Relaxed structures from a DFT study of these cases:
- MoO2Cl2 adsorbed on 4H-SiC(0001), with one OH on each top Si atom
- the reaction O-H* + MoO2Cl2 → O-MoO2Cl* + HCl on 4H-SiC(0001), with one OH on each top Si atom
- the reaction O-H* + MoO2Cl2 → O-MoOCl2(OH)* on 4H-SiC(0001), with one OH on each top Si atom

They can include metastable forms and reference structures, such as a clean host or a free molecule. Learned potentials proposed many of the starting structures, and made any amorphous part.

A slab (C48Cl2H24MoO14Si48), relaxed in r2SCAN+rVV10 with the first 36 atoms held:
137
Lattice="10.6518 0 0 -5.3259 9.2248 0 0 0 30" pbc="T T F"
H 0 0 6
H 5.326 0 6
H 2.663 1.538 6
H 7.989 1.538 6
H 0 3.075 6
H 5.326 3.075 6
H -2.663 4.613 6
H 2.663 4.613 6
H 0 6.15 6
H 5.326 6.15 6
H -2.663 7.688 6
H 2.663 7.688 6
C 0 0 7.098
C 5.326 0 7.098
C 2.663 1.537 7.098
C 7.989 1.537 7.098
C 0 3.075 7.098
C 5.326 3.075 7.098
C -2.663 4.612 7.098
C 2.663 4.612 7.098
C 0 6.15 7.098
C 5.326 6.15 7.098
C -2.663 7.687 7.098
C 2.663 7.687 7.098
Si 3.551 0 7.729
Si 8.876 0 7.729
Si 0.888 1.537 7.729
Si 6.214 1.537 7.729
Si -1.775 3.075 7.729
Si 3.551 3.075 7.729
Si 0.888 4.612 7.729
Si 6.214 4.612 7.729
Si -1.775 6.15 7.729
Si 3.551 6.15 7.729
Si -4.438 7.687 7.729
Si 0.888 7.687 7.729
C 3.55 0 9.615
C 8.878 -0.001 9.619
C 0.886 1.537 9.62
C 6.217 1.537 9.614
C -1.775 3.076 9.619
C 3.55 3.072 9.614
C 0.886 4.609 9.616
C 6.214 4.615 9.617
C 3.552 6.148 9.616
C -1.775 6.152 9.617
C -4.439 7.691 9.619
C 0.89 7.686 9.616
Si 5.327 0 10.238
Si 2.661 1.535 10.246
Si 7.993 1.537 10.247
Si 5.327 3.074 10.238
Si -2.663 4.616 10.247
Si 2.662 4.61 10.242
Si 0.001 6.148 10.244
Si 5.327 6.154 10.249
Si -2.665 7.689 10.249
Si 2.666 7.684 10.247
Si 0 0.002 10.255
Si -0.002 3.073 10.253
C 0 0.003 12.147
C 5.327 0.001 12.113
C 2.659 1.534 12.129
C 7.994 1.535 12.133
C -0.003 3.073 12.143
C 5.326 3.074 12.113
C -2.663 4.616 12.13
C 2.662 4.609 12.12
C 0.002 6.148 12.124
C 5.327 6.157 12.133
C -2.665 7.689 12.134
C 2.668 7.682 12.13
Si 4.437 1.538 12.749
Si 4.439 4.612 12.746
Si -0.883 7.689 12.748
Si 1.774 9.217 12.749
Si 1.775 -0.001 12.782
Si -0.888 1.537 12.788
Si 1.779 3.074 12.765
Si 7.099 3.077 12.75
Si -0.888 4.617 12.77
Si 1.778 6.144 12.763
Si -3.551 6.152 12.776
Si 4.44 7.692 12.782
C 4.437 1.54 14.633
C 7.101 3.073 14.631
C 4.443 4.61 14.615
C -0.875 7.695 14.623
C 1.774 9.209 14.631
C 1.778 0 14.689
C -0.891 1.542 14.717
C 1.78 3.075 14.654
C -0.886 4.626 14.663
C 1.783 6.138 14.651
C -3.547 6.151 14.679
C 4.443 7.696 14.69
Si 5.328 0.007 15.229
Si 7.96 1.527 15.231
Si 5.33 3.082 15.24
Si 2.675 1.55 15.271
Si 0.016 3.105 15.28
Si 2.681 4.604 15.263
Si 7.995 4.599 15.274
Si 5.32 6.131 15.267
Si 0.015 6.167 15.264
Si -2.629 7.684 15.269
Si 2.661 7.674 15.281
Si -5.316 9.222 15.318
O 5.459 0.079 16.884
O 7.785 1.455 16.89
O 2.784 1.567 16.915
O 0.176 3.117 16.908
O 5.452 3.093 16.884
O -2.555 4.502 16.915
O 2.767 4.526 16.907
O 5.187 5.937 16.882
O 0.095 6.251 16.907
O 2.686 7.647 16.925
O -2.342 7.679 16.882
O -5.276 9.192 16.99
H 6.94 1.021 17.157
H 4.645 0.332 17.345
H 4.627 3.318 17.335
H 7.284 4.19 17.341
H 3.344 5.216 17.274
H -0.704 6.65 17.291
H 1.85 7.351 17.321
H 2.207 2.19 17.38
H -0.463 3.618 17.429
H 5.576 6.516 17.566
H -3.026 7.615 17.58
H 8.632 1.607 17.953
O 9.399 1.659 18.674
Mo -0.098 0.29 18.837
Cl -4.223 7.356 19.177
O 1.2 1.101 19.485
Cl 3.867 8.589 20.439

A slab (C48H24O12Si48), relaxed in r2SCAN+rVV10 with the first 36 atoms held:
132
Lattice="10.6518 0 0 -5.3259 9.2248 0 0 0 30" pbc="T T F"
H 0 0 6
H 5.326 0 6
H 2.663 1.538 6
H 7.989 1.538 6
H 0 3.075 6
H 5.326 3.075 6
H -2.663 4.613 6
H 2.663 4.613 6
H 0 6.15 6
H 5.326 6.15 6
H -2.663 7.688 6
H 2.663 7.688 6
C 0 0 7.098
C 5.326 0 7.098
C 2.663 1.537 7.098
C 7.989 1.537 7.098
C 0 3.075 7.098
C 5.326 3.075 7.098
C -2.663 4.612 7.098
C 2.663 4.612 7.098
C 0 6.15 7.098
C 5.326 6.15 7.098
C -2.663 7.687 7.098
C 2.663 7.687 7.098
Si 3.551 0 7.729
Si 8.877 0 7.729
Si 0.888 1.537 7.729
Si 6.214 1.537 7.729
Si -1.775 3.075 7.729
Si 3.551 3.075 7.729
Si 0.888 4.612 7.729
Si 6.213 4.612 7.729
Si -1.775 6.15 7.729
Si 3.551 6.15 7.729
Si -4.438 7.687 7.729
Si 0.888 7.687 7.729
C 3.552 0.001 9.616
C 8.876 0.001 9.618
C 0.888 1.536 9.617
C 6.215 1.537 9.617
C -1.775 3.075 9.617
C 3.551 3.076 9.616
C 0.888 4.612 9.615
C 6.213 4.612 9.616
C -1.776 6.15 9.616
C 3.551 6.151 9.616
C -4.438 7.687 9.616
C 0.888 7.687 9.617
Si 5.327 -0.001 10.246
Si 2.663 1.538 10.245
Si 7.99 1.538 10.248
Si 0 3.074 10.245
Si 5.326 3.073 10.246
Si -2.664 4.613 10.245
Si 2.663 4.614 10.244
Si 0 6.149 10.244
Si 5.326 6.15 10.245
Si -2.663 7.689 10.244
Si 2.663 7.689 10.247
Si 5.325 9.223 10.247
C 2.663 1.54 12.128
C 7.991 1.54 12.133
C 0.002 3.073 12.128
C 5.326 3.071 12.128
C 2.663 4.617 12.125
C 7.986 4.614 12.128
C -0.001 6.146 12.127
C 5.326 6.149 12.128
C -2.663 7.69 12.127
C 2.662 7.69 12.133
C 0.001 9.222 12.13
C 5.325 9.221 12.132
Si 1.775 0.004 12.762
Si 7.102 0.005 12.769
Si -0.884 1.535 12.769
Si 4.438 1.534 12.765
Si 1.778 3.081 12.761
Si 7.1 3.077 12.768
Si -0.89 4.608 12.758
Si 4.439 4.609 12.759
Si -3.551 6.154 12.761
Si 1.774 6.153 12.762
Si -0.888 7.683 12.759
Si 4.437 7.683 12.77
C -0.891 4.605 14.648
C 4.441 4.603 14.642
C 1.781 0.011 14.654
C 7.105 0.013 14.661
C -0.878 1.532 14.662
C 4.441 1.526 14.657
C 1.782 3.09 14.652
C 7.101 3.083 14.661
C -3.546 6.163 14.653
C 1.773 6.162 14.657
C -0.884 7.678 14.65
C 4.439 7.676 14.668
Si 0.001 6.139 15.248
Si 7.994 1.548 15.283
Si 2.672 1.555 15.261
Si 0.006 3.071 15.262
Si 5.327 3.064 15.276
Si -2.661 4.62 15.26
Si 2.676 4.632 15.26
Si 5.336 6.132 15.263
Si -2.653 7.701 15.253
Si 2.666 7.705 15.274
Si -5.313 9.216 15.269
Si 0.009 9.215 15.27
O 8.002 1.481 16.921
O 2.774 1.617 16.91
O 0.029 3.042 16.915
O 5.359 3.063 16.916
O -2.602 4.629 16.916
O 2.762 4.732 16.914
O 0.07 6.049 16.912
O 5.461 6.046 16.91
O -2.525 7.738 16.908
O 2.718 7.751 16.924
O 0.078 9.135 16.916
O -5.158 9.174 16.912
H 1.956 1.903 17.342
H 4.606 2.612 17.323
H 0.019 3.924 17.31
H 7.221 4.956 17.304
H 2.152 5.377 17.297
H 4.692 5.626 17.324
H -0.789 6.174 17.34
H -3.34 8.028 17.347
H 1.972 8.238 17.31
H -0.759 8.858 17.317
H 8.042 2.338 17.365
H 4.658 9.067 17.388

A slab (C48ClH23MoO14Si48), relaxed in r2SCAN+rVV10 with the first 36 atoms held:
135
Lattice="10.6518 0 0 -5.3259 9.2248 0 0 0 30" pbc="T T F"
H 0 0 6
H 5.326 0 6
H 2.663 1.538 6
H 7.989 1.538 6
H 0 3.075 6
H 5.326 3.075 6
H -2.663 4.613 6
H 2.663 4.613 6
H 0 6.15 6
H 5.326 6.15 6
H -2.663 7.688 6
H 2.663 7.688 6
C 0 0 7.098
C 5.326 0 7.098
C 2.663 1.537 7.098
C 7.989 1.537 7.098
C 0 3.075 7.098
C 5.326 3.075 7.098
C -2.663 4.612 7.098
C 2.663 4.612 7.098
C 0 6.15 7.098
C 5.326 6.15 7.098
C -2.663 7.687 7.098
C 2.663 7.687 7.098
Si 3.551 0 7.729
Si 8.877 0 7.729
Si 0.888 1.537 7.729
Si 6.214 1.537 7.729
Si -1.775 3.075 7.729
Si 3.551 3.075 7.729
Si 0.888 4.612 7.729
Si 6.213 4.612 7.729
Si -1.775 6.15 7.729
Si 3.551 6.15 7.729
Si -4.438 7.687 7.729
Si 0.888 7.687 7.729
C 3.551 0 9.617
C 8.876 0.001 9.617
C 0.889 1.538 9.617
C 6.214 1.537 9.618
C -1.775 3.075 9.617
C 3.55 3.075 9.617
C 0.887 4.612 9.616
C 6.214 4.61 9.616
C -1.776 6.149 9.617
C 3.551 6.151 9.616
C -4.438 7.688 9.615
C 0.886 7.687 9.616
Si 0.001 0.001 10.244
Si 5.326 0.001 10.248
Si 2.664 1.537 10.247
Si 7.99 1.539 10.248
Si 0 3.075 10.247
Si 5.325 3.073 10.248
Si -2.663 4.612 10.248
Si 2.662 4.614 10.245
Si 0 6.149 10.247
Si 5.328 6.148 10.241
Si -2.663 7.688 10.245
Si 2.66 7.688 10.242
C 0 0 12.128
C 5.327 0.001 12.132
C 2.664 1.536 12.131
C 7.991 1.541 12.133
C 0.001 3.074 12.13
C 5.324 3.073 12.131
C 2.662 4.616 12.127
C 7.988 4.611 12.132
C -0.001 6.147 12.13
C 5.331 6.147 12.121
C -2.662 7.689 12.128
C 2.657 7.69 12.125
Si 4.435 7.682 12.737
Si 1.777 -0.001 12.767
Si 7.102 0.008 12.766
Si -0.885 1.538 12.769
Si 4.438 1.535 12.774
Si 1.777 3.076 12.762
Si 7.098 3.076 12.771
Si -0.889 4.609 12.77
Si 4.437 4.612 12.758
Si -3.545 6.152 12.763
Si 1.772 6.151 12.765
Si -0.887 7.686 12.763
C 1.782 3.079 14.642
C 4.437 4.616 14.645
C -0.885 7.684 14.647
C 4.431 7.674 14.618
C 7.109 0.014 14.663
C -0.88 1.532 14.668
C 4.44 1.529 14.672
C 7.093 3.075 14.66
C -0.891 4.605 14.659
C -3.545 6.157 14.662
C 1.773 6.159 14.666
C -3.551 9.224 14.665
Si 5.324 6.152 15.214
Si 2.669 7.7 15.227
Si 5.32 9.202 15.236
Si 2.666 1.545 15.272
Si 7.996 1.559 15.293
Si 0.011 3.07 15.275
Si 5.32 3.077 15.283
Si 2.659 4.611 15.272
Si 7.981 4.609 15.279
Si -0.004 6.144 15.272
Si -2.646 7.692 15.278
Si 0.012 9.214 15.276
O 2.776 1.559 16.917
O 7.958 1.749 16.918
O 0.05 2.989 16.921
O 5.328 3.179 16.922
O 2.567 4.489 16.901
O 7.902 4.659 16.92
O 0.072 6.114 16.918
O 5.267 6.26 16.893
O -2.427 7.685 16.913
O 2.787 7.766 16.905
O 5.265 9.04 16.858
O 0.138 9.139 16.916
H 0.432 3.778 17.334
H 7.918 3.777 17.328
H 1.933 7.927 17.347
H 1.98 1.861 17.376
H 4.56 2.778 17.355
H 5.531 5.442 17.352
H -0.779 6.274 17.352
H -0.69 8.923 17.368
H 8.482 1.22 17.534
H 2.84 5.206 17.495
H -3.159 7.708 17.548
Mo 4.683 8.042 18.375
O -4.466 7.884 19.138
O 9.18 0.05 19.178
Cl 3.593 6.209 19.369

A slab (C48ClH23MoO14Si48), relaxed in r2SCAN+rVV10 with the first 36 atoms held:
135
Lattice="10.6518 0 0 -5.3259 9.2248 0 0 0 30" pbc="T T F"
H 0 0 6
H 5.326 0 6
H 2.663 1.538 6
H 7.989 1.538 6
H 0 3.075 6
H 5.326 3.075 6
H -2.663 4.613 6
H 2.663 4.613 6
H 0 6.15 6
H 5.326 6.15 6
H -2.663 7.688 6
H 2.663 7.688 6
C 0 0 7.098
C 5.326 0 7.098
C 2.663 1.537 7.098
C 7.989 1.537 7.098
C 0 3.075 7.098
C 5.326 3.075 7.098
C -2.663 4.612 7.098
C 2.663 4.612 7.098
C 0 6.15 7.098
C 5.326 6.15 7.098
C -2.663 7.687 7.098
C 2.663 7.687 7.098
Si 3.551 0 7.729
Si 8.876 0 7.729
Si 0.888 1.537 7.729
Si 6.214 1.537 7.729
Si -1.775 3.075 7.729
Si 3.551 3.075 7.729
Si 0.888 4.612 7.729
Si 6.214 4.612 7.729
Si -1.775 6.15 7.729
Si 3.551 6.15 7.729
Si -4.438 7.687 7.729
Si 0.888 7.687 7.729
C 3.551 0 9.617
C 8.877 0 9.617
C 0.888 1.538 9.617
C 6.215 1.537 9.617
C -1.775 3.075 9.618
C 3.55 3.074 9.617
C 0.887 4.612 9.617
C 6.215 4.611 9.616
C -1.776 6.15 9.618
C 3.552 6.15 9.616
C -4.438 7.689 9.617
C 0.887 7.686 9.616
Si 0 0.002 10.248
Si 5.327 0 10.246
Si 2.663 1.536 10.247
Si 7.991 1.538 10.249
Si -0.001 3.074 10.249
Si 5.326 3.074 10.245
Si -2.662 4.612 10.247
Si 2.662 4.613 10.244
Si 0 6.149 10.248
Si 5.328 6.149 10.242
Si -2.663 7.689 10.247
Si 2.661 7.687 10.243
C -0.001 0.003 12.133
C 5.328 0 12.128
C 2.661 1.534 12.129
C 7.991 1.539 12.134
C 0 3.074 12.134
C 5.324 3.073 12.126
C -2.661 4.612 12.13
C 2.662 4.614 12.126
C 0 6.149 12.132
C 5.331 6.148 12.123
C -2.662 7.69 12.13
C 2.66 7.687 12.124
Si 4.437 7.684 12.743
Si 7.102 0.002 12.763
Si -0.888 1.541 12.779
Si 4.437 1.536 12.763
Si 1.777 3.074 12.762
Si 7.098 3.076 12.765
Si -0.887 4.611 12.773
Si 4.438 4.611 12.755
Si 1.775 6.149 12.764
Si -3.543 6.151 12.763
Si -0.887 7.689 12.764
Si -3.552 9.223 12.773
C 1.783 3.075 14.644
C 7.096 3.075 14.648
C 4.44 4.614 14.644
C 4.436 7.675 14.625
C 7.108 0 14.658
C -0.887 1.539 14.685
C 4.439 1.533 14.653
C -0.885 4.612 14.666
C -3.54 6.153 14.659
C 1.779 6.152 14.662
C -0.885 7.691 14.651
C -3.556 9.222 14.673
Si 5.332 6.149 15.215
Si 2.675 7.688 15.234
Si 5.336 0 15.262
Si 2.669 1.54 15.266
Si 7.986 1.545 15.286
Si 0.014 3.074 15.283
Si 5.326 3.075 15.266
Si 2.666 4.605 15.269
Si 7.985 4.606 15.274
Si 0.005 6.155 15.27
Si -2.648 7.69 15.285
Si 5.313 9.206 15.263
O 5.475 0.013 16.908
O 2.807 1.541 16.913
O 8.013 1.6 16.924
O 0.052 3.011 16.926
O 5.362 3.115 16.912
O 2.589 4.469 16.899
O 7.901 4.658 16.917
O 0.115 6.183 16.917
O 5.308 6.239 16.888
O -2.424 7.674 16.917
O 2.814 7.687 16.911
O 5.26 9.049 16.881
H 4.524 2.857 17.325
H 0.51 3.761 17.334
H 5.738 5.493 17.34
H 7.199 1.317 17.365
H 1.995 1.745 17.397
H 8.054 3.806 17.352
H -0.711 6.44 17.354
H 1.984 7.506 17.383
H -0.692 9.209 17.385
H 2.949 5.139 17.506
H -3.154 7.663 17.559
Mo 4.702 8.03 18.395
O -4.417 7.788 19.083
O 3.957 9.196 19.342
Cl 3.585 6.171 19.353
